Relaxed surfaces of LuWO4Cl (P4/nmm)

Miller indices refer to the conventional cell with roughly a = 7.2 Å, c = 5.4 Å. A slab's termination, or an adsorbate's site, needn't be the most stable one. Unless it was free, the lattice is the bulk crystal's, which may come from another functional.

A (001) slab (4 Cl, 4 Lu, 16 O and 4 W atoms), relaxed in r2SCAN:
28
Lattice="7.2098 0 0 0 7.2098 0 0 0 28.2008" pbc="T T F"
Cl 5.407 5.407 7.462
Lu 5.407 5.407 9.845
O 5.407 0.361 10.328
O 5.407 3.243 10.328
O 0.361 5.407 10.328
O 3.243 5.407 10.328
W 5.407 1.802 11.348
W 1.802 5.407 11.348
O 3.912 1.802 12.333
O 6.902 1.802 12.333
O 1.802 3.912 12.333
O 1.802 6.902 12.333
Lu 1.802 1.802 12.873
Cl 5.407 5.407 12.851
Lu 5.407 5.407 15.328
Cl 1.802 1.802 15.35
O 5.407 0.307 15.868
O 5.407 3.298 15.868
O 0.307 5.407 15.868
O 3.298 5.407 15.868
W 5.407 1.802 16.853
W 1.802 5.407 16.853
O 3.966 1.802 17.873
O 6.848 1.802 17.873
O 1.802 3.966 17.873
O 1.802 6.848 17.873
Lu 1.802 1.802 18.356
Cl 1.802 1.802 20.739
